Relaxed structures from a DFT study of CH3C(CH)CHC(CH2)CH3 adsorbed on Ru(0001)

They can include metastable forms and reference structures, such as a clean host or a free molecule. Learned potentials proposed many of the starting structures, and made any amorphous part.

A slab (C7H10Ru64), relaxed in rev-vdW-DF2 with the first 32 atoms held:
81
Lattice="10.8425 0 0 -5.4212 9.3898 0 0 0 25" pbc="T T F"
Ru 0 1.565 6
Ru 2.711 1.565 6
Ru 5.421 1.565 6
Ru 8.132 1.565 6
Ru -1.355 3.912 6
Ru 1.355 3.912 6
Ru 4.066 3.912 6
Ru 6.777 3.912 6
Ru -2.711 6.26 6
Ru 0 6.26 6
Ru 2.711 6.26 6
Ru 5.421 6.26 6
Ru -4.066 8.607 6
Ru -1.355 8.607 6
Ru 1.355 8.607 6
Ru 4.066 8.607 6
Ru 1.355 0.783 8.138
Ru 4.066 0.783 8.138
Ru 6.777 0.783 8.138
Ru 9.487 0.783 8.138
Ru 0 3.13 8.138
Ru 2.711 3.13 8.138
Ru 5.421 3.13 8.138
Ru 8.132 3.13 8.138
Ru -1.355 5.477 8.138
Ru 1.355 5.477 8.138
Ru 4.066 5.477 8.138
Ru 6.777 5.477 8.138
Ru -2.711 7.825 8.138
Ru 0 7.825 8.138
Ru 2.711 7.825 8.138
Ru 5.421 7.825 8.138
Ru 2.716 6.268 10.221
Ru 0.01 1.569 10.274
Ru 2.714 1.557 10.277
Ru 5.43 1.564 10.275
Ru 8.135 1.565 10.269
Ru -1.346 3.908 10.261
Ru 1.354 3.915 10.283
Ru 4.072 3.903 10.261
Ru 6.786 3.906 10.269
Ru -2.7 6.258 10.27
Ru 0.008 6.259 10.273
Ru 5.425 6.251 10.258
Ru -4.062 8.6 10.271
Ru -1.352 8.604 10.273
Ru 1.369 8.597 10.269
Ru 4.061 8.589 10.276
Ru 1.381 0.801 12.324
Ru 4.071 0.786 12.326
Ru 6.744 0.794 12.323
Ru 9.471 0.796 12.344
Ru 0.006 3.144 12.331
Ru 2.709 3.086 12.322
Ru 5.429 3.118 12.325
Ru 8.132 3.153 12.325
Ru -1.354 5.477 12.33
Ru 6.816 5.464 12.319
Ru -2.678 7.816 12.323
Ru -0.027 7.848 12.328
Ru 4.1 5.443 12.357
Ru 1.336 5.46 12.368
Ru 5.475 7.824 12.434
Ru 2.722 7.925 12.521
C 2.741 6.302 13.775
H 1.771 5.812 14.216
C 3.649 8.912 14.24
H 9.233 0.673 14.261
C 3.926 5.902 14.492
C 4.963 8.258 14.521
C 5.051 6.833 14.558
H 0.718 0.663 14.905
H 5.959 6.419 15.014
H 2.869 8.824 15.019
H 3.128 4.034 15.246
C -4.86 9.04 15.322
H -3.886 8.529 15.353
H 4.876 4.242 15.503
C 3.909 4.769 15.491
H -5.22 9.168 16.361
H 3.721 5.157 16.508

A slab (C7H10Ru64), relaxed in rev-vdW-DF2 with the first 32 atoms held:
81
Lattice="10.8425 0 0 -5.4212 9.3898 0 0 0 25" pbc="T T F"
Ru 0 1.565 6
Ru 2.711 1.565 6
Ru 5.421 1.565 6
Ru 8.132 1.565 6
Ru -1.355 3.912 6
Ru 1.355 3.912 6
Ru 4.066 3.912 6
Ru 6.777 3.912 6
Ru -2.711 6.26 6
Ru 0 6.26 6
Ru 2.711 6.26 6
Ru 5.421 6.26 6
Ru -4.066 8.607 6
Ru -1.355 8.607 6
Ru 1.355 8.607 6
Ru 4.066 8.607 6
Ru 1.355 0.783 8.138
Ru 4.066 0.783 8.138
Ru 6.777 0.783 8.138
Ru 9.487 0.783 8.138
Ru 0 3.13 8.138
Ru 2.711 3.13 8.138
Ru 5.421 3.13 8.138
Ru 8.132 3.13 8.138
Ru -1.355 5.477 8.138
Ru 1.355 5.477 8.138
Ru 4.066 5.477 8.138
Ru 6.777 5.477 8.138
Ru -2.711 7.825 8.138
Ru 0 7.825 8.138
Ru 2.711 7.825 8.138
Ru 5.421 7.825 8.138
Ru -1.342 3.908 10.234
Ru 0.001 1.559 10.269
Ru 2.718 1.559 10.279
Ru 5.421 1.558 10.266
Ru 8.143 1.565 10.26
Ru 1.365 3.906 10.273
Ru 4.059 3.907 10.284
Ru 6.797 3.915 10.278
Ru -2.702 6.25 10.267
Ru 5.427 6.247 10.276
Ru 0 6.258 10.273
Ru 2.723 6.257 10.283
Ru -4.065 8.597 10.264
Ru -1.346 8.607 10.262
Ru 1.367 8.59 10.259
Ru 4.068 8.598 10.254
Ru 1.384 0.765 12.349
Ru 4.033 0.752 12.324
Ru 2.692 3.131 12.332
Ru 0.002 3.169 12.317
Ru -1.368 5.46 12.327
Ru 1.358 5.478 12.33
Ru 4.056 5.46 12.33
Ru 6.788 5.521 12.329
Ru -2.681 7.809 12.323
Ru -0.021 7.805 12.325
Ru 2.689 7.779 12.337
Ru 6.747 0.773 12.364
Ru 9.527 0.804 12.432
Ru 8.089 3.138 12.398
Ru 5.409 3.152 12.36
Ru 5.438 7.799 12.355
C 6.939 2.34 13.907
C 10.776 0.019 14.152
H 6.061 2.928 14.341
C 8.32 0.294 14.378
H 5.265 8.313 14.411
H 0.917 0.402 14.515
C 9.642 0.867 14.54
C 7.069 1.046 14.524
H 2.811 8.598 14.603
H -0.021 2.615 15.02
H 5.061 0.961 15.33
H 9.073 2.817 15.307
C -0.939 2.102 15.36
C 6.058 0.536 15.521
H 0.557 8.828 15.469
H -0.786 1.812 16.417
H 6.366 0.804 16.548

A slab (C7H10Ru64), relaxed in rev-vdW-DF2 with the first 32 atoms held:
81
Lattice="10.8425 0 0 -5.4212 9.3898 0 0 0 25" pbc="T T F"
Ru 0 1.565 6
Ru 2.711 1.565 6
Ru 5.421 1.565 6
Ru 8.132 1.565 6
Ru -1.355 3.912 6
Ru 1.355 3.912 6
Ru 4.066 3.912 6
Ru 6.777 3.912 6
Ru -2.711 6.26 6
Ru 0 6.26 6
Ru 2.711 6.26 6
Ru 5.421 6.26 6
Ru -4.066 8.607 6
Ru -1.355 8.607 6
Ru 1.355 8.607 6
Ru 4.066 8.607 6
Ru 1.355 0.783 8.138
Ru 4.066 0.783 8.138
Ru 6.777 0.783 8.138
Ru 9.487 0.783 8.138
Ru 0 3.13 8.138
Ru 2.711 3.13 8.138
Ru 5.421 3.13 8.138
Ru 8.132 3.13 8.138
Ru -1.355 5.477 8.138
Ru 1.355 5.477 8.138
Ru 4.066 5.477 8.138
Ru 6.777 5.477 8.138
Ru -2.711 7.825 8.138
Ru 0 7.825 8.138
Ru 2.711 7.825 8.138
Ru 5.421 7.825 8.138
Ru 5.434 1.567 10.241
Ru -4.065 8.618 10.228
Ru 0.005 1.561 10.26
Ru 2.714 1.555 10.273
Ru 8.132 1.558 10.276
Ru -1.347 3.909 10.274
Ru 1.363 3.907 10.275
Ru 4.077 3.906 10.277
Ru 6.779 3.912 10.273
Ru -2.708 6.253 10.261
Ru 0.007 6.252 10.271
Ru 2.716 6.256 10.268
Ru 5.423 6.266 10.278
Ru -1.35 8.601 10.256
Ru 1.365 8.603 10.285
Ru 4.073 8.602 10.276
Ru 9.457 0.799 12.321
Ru 0.008 3.109 12.33
Ru 2.677 3.144 12.325
Ru 8.168 3.149 12.322
Ru 6.776 5.437 12.319
Ru -1.352 5.454 12.322
Ru 1.364 5.483 12.329
Ru 4.062 5.478 12.328
Ru 0.024 7.783 12.335
Ru 2.719 7.815 12.328
Ru 1.348 0.819 12.393
Ru 4.082 0.808 12.444
Ru 6.807 0.778 12.36
Ru 5.438 3.162 12.357
Ru -2.693 7.789 12.358
Ru 5.403 7.801 12.369
C -3.973 8.744 13.831
C 5.359 1.546 14.133
H 5.903 8.288 14.267
H 6.275 0.938 14.405
C -1.525 8.955 14.386
C 4.063 0.996 14.549
H 5.517 2.606 14.466
C -2.796 8.226 14.497
H -0.63 8.334 14.609
H 3.126 2.892 15.015
H 2.095 1.471 15.323
H 7.103 6.452 15.303
C 3.126 1.843 15.366
H -1.968 6.495 15.49
C -2.881 7.111 15.508
H 3.462 1.845 16.419
H -2.989 7.524 16.527

A slab (C7H10Ru64), relaxed in rev-vdW-DF2 with the first 32 atoms held:
81
Lattice="10.8425 0 0 -5.4212 9.3898 0 0 0 25" pbc="T T F"
Ru 0 1.565 6
Ru 2.711 1.565 6
Ru 5.421 1.565 6
Ru 8.132 1.565 6
Ru -1.355 3.912 6
Ru 1.355 3.912 6
Ru 4.066 3.912 6
Ru 6.777 3.912 6
Ru -2.711 6.26 6
Ru 0 6.26 6
Ru 2.711 6.26 6
Ru 5.421 6.26 6
Ru -4.066 8.607 6
Ru -1.355 8.607 6
Ru 1.355 8.607 6
Ru 4.066 8.607 6
Ru 1.355 0.783 8.138
Ru 4.066 0.783 8.138
Ru 6.777 0.783 8.138
Ru 9.487 0.783 8.138
Ru 0 3.13 8.138
Ru 2.711 3.13 8.138
Ru 5.421 3.13 8.138
Ru 8.132 3.13 8.138
Ru -1.355 5.477 8.138
Ru 1.355 5.477 8.138
Ru 4.066 5.477 8.138
Ru 6.777 5.477 8.138
Ru -2.711 7.825 8.138
Ru 0 7.825 8.138
Ru 2.711 7.825 8.138
Ru 5.421 7.825 8.138
Ru 6.796 3.915 10.25
Ru -1.352 8.604 10.236
Ru 2.716 1.549 10.253
Ru 0.013 1.558 10.277
Ru 5.418 1.556 10.265
Ru 8.143 1.565 10.26
Ru -1.345 3.91 10.285
Ru 1.362 3.918 10.274
Ru 4.074 3.909 10.261
Ru 0.011 6.245 10.27
Ru 5.428 6.248 10.26
Ru -2.707 6.26 10.275
Ru 2.717 6.261 10.277
Ru -4.044 8.609 10.27
Ru 1.361 8.618 10.265
Ru 4.068 8.609 10.264
Ru 1.327 0.747 12.336
Ru 9.526 0.781 12.324
Ru 0.006 3.138 12.328
Ru 8.17 3.145 12.321
Ru -1.352 5.465 12.328
Ru 1.364 5.474 12.327
Ru 4.072 5.525 12.325
Ru 6.785 5.49 12.323
Ru -2.746 7.822 12.329
Ru -0.033 7.83 12.33
Ru 2.734 7.812 12.322
Ru 5.42 7.818 12.322
Ru 6.821 0.802 12.422
Ru 2.694 3.12 12.355
Ru 5.422 3.162 12.364
Ru 4.086 0.741 12.542
C 4.099 2.311 13.859
C -0.339 9.112 14.239
H 3.151 2.818 14.281
H -0.17 7.967 14.269
C 6.388 0.391 14.519
C 6.452 1.818 14.546
C 5.302 2.724 14.523
H 2.169 8 14.877
H 7.361 2.25 14.984
H -1.128 9.214 15.007
H 8.399 0.142 15.309
H 4.52 4.598 15.278
C 2.009 9.011 15.299
C 5.309 3.867 15.511
H 6.276 4.394 15.493
H 1.673 8.877 16.345
H 5.147 3.488 16.535

A slab (C7H10Ru64), relaxed in rev-vdW-DF2 with the first 32 atoms held:
81
Lattice="10.8425 0 0 -5.4212 9.3898 0 0 0 25" pbc="T T F"
Ru 0 1.565 6
Ru 2.711 1.565 6
Ru 5.421 1.565 6
Ru 8.132 1.565 6
Ru -1.355 3.912 6
Ru 1.355 3.912 6
Ru 4.066 3.912 6
Ru 6.777 3.912 6
Ru -2.711 6.26 6
Ru 0 6.26 6
Ru 2.711 6.26 6
Ru 5.421 6.26 6
Ru -4.066 8.607 6
Ru -1.355 8.607 6
Ru 1.355 8.607 6
Ru 4.066 8.607 6
Ru 1.355 0.783 8.138
Ru 4.066 0.783 8.138
Ru 6.777 0.783 8.138
Ru 9.487 0.783 8.138
Ru 0 3.13 8.138
Ru 2.711 3.13 8.138
Ru 5.421 3.13 8.138
Ru 8.132 3.13 8.138
Ru -1.355 5.477 8.138
Ru 1.355 5.477 8.138
Ru 4.066 5.477 8.138
Ru 6.777 5.477 8.138
Ru -2.711 7.825 8.138
Ru 0 7.825 8.138
Ru 2.711 7.825 8.138
Ru 5.421 7.825 8.138
Ru 2.709 6.274 10.231
Ru 0.017 1.556 10.261
Ru 2.72 1.56 10.27
Ru 5.439 1.554 10.283
Ru 8.142 1.557 10.278
Ru -1.351 3.909 10.264
Ru 1.368 3.913 10.269
Ru 4.069 3.907 10.272
Ru 6.791 3.908 10.265
Ru -2.692 6.258 10.255
Ru 0.011 6.252 10.272
Ru 5.425 6.255 10.253
Ru -4.059 8.595 10.27
Ru -1.347 8.606 10.284
Ru 1.362 8.604 10.255
Ru 4.073 8.594 10.266
Ru 1.388 0.8 12.321
Ru 4.075 0.775 12.329
Ru 6.798 0.765 12.329
Ru 9.488 0.813 12.324
Ru 0.003 3.132 12.326
Ru 2.678 3.104 12.328
Ru 8.174 3.112 12.327
Ru -1.335 5.471 12.332
Ru 1.359 5.456 12.325
Ru -2.666 7.838 12.323
Ru 0.005 7.814 12.329
Ru 5.432 3.096 12.365
Ru 4.06 5.406 12.369
Ru 6.792 5.466 12.375
Ru 2.751 7.781 12.387
Ru 5.458 7.853 12.417
C 5.318 4.827 13.873
H 5.35 3.774 14.321
C 5.983 7.191 14.531
C 3.415 7.408 14.456
C 6.19 5.731 14.552
C 4.772 7.959 14.568
H 9.553 0.656 14.726
H 3.316 6.355 14.749
H -3.987 7.734 14.922
H 2.654 8.023 14.964
H 0.448 0.395 15.074
C 4.867 9.342 15.177
H 7.41 4.174 15.443
C 7.155 5.231 15.604
H -2.754 5.814 15.588
H 4.614 9.289 16.253
H 6.709 5.34 16.609
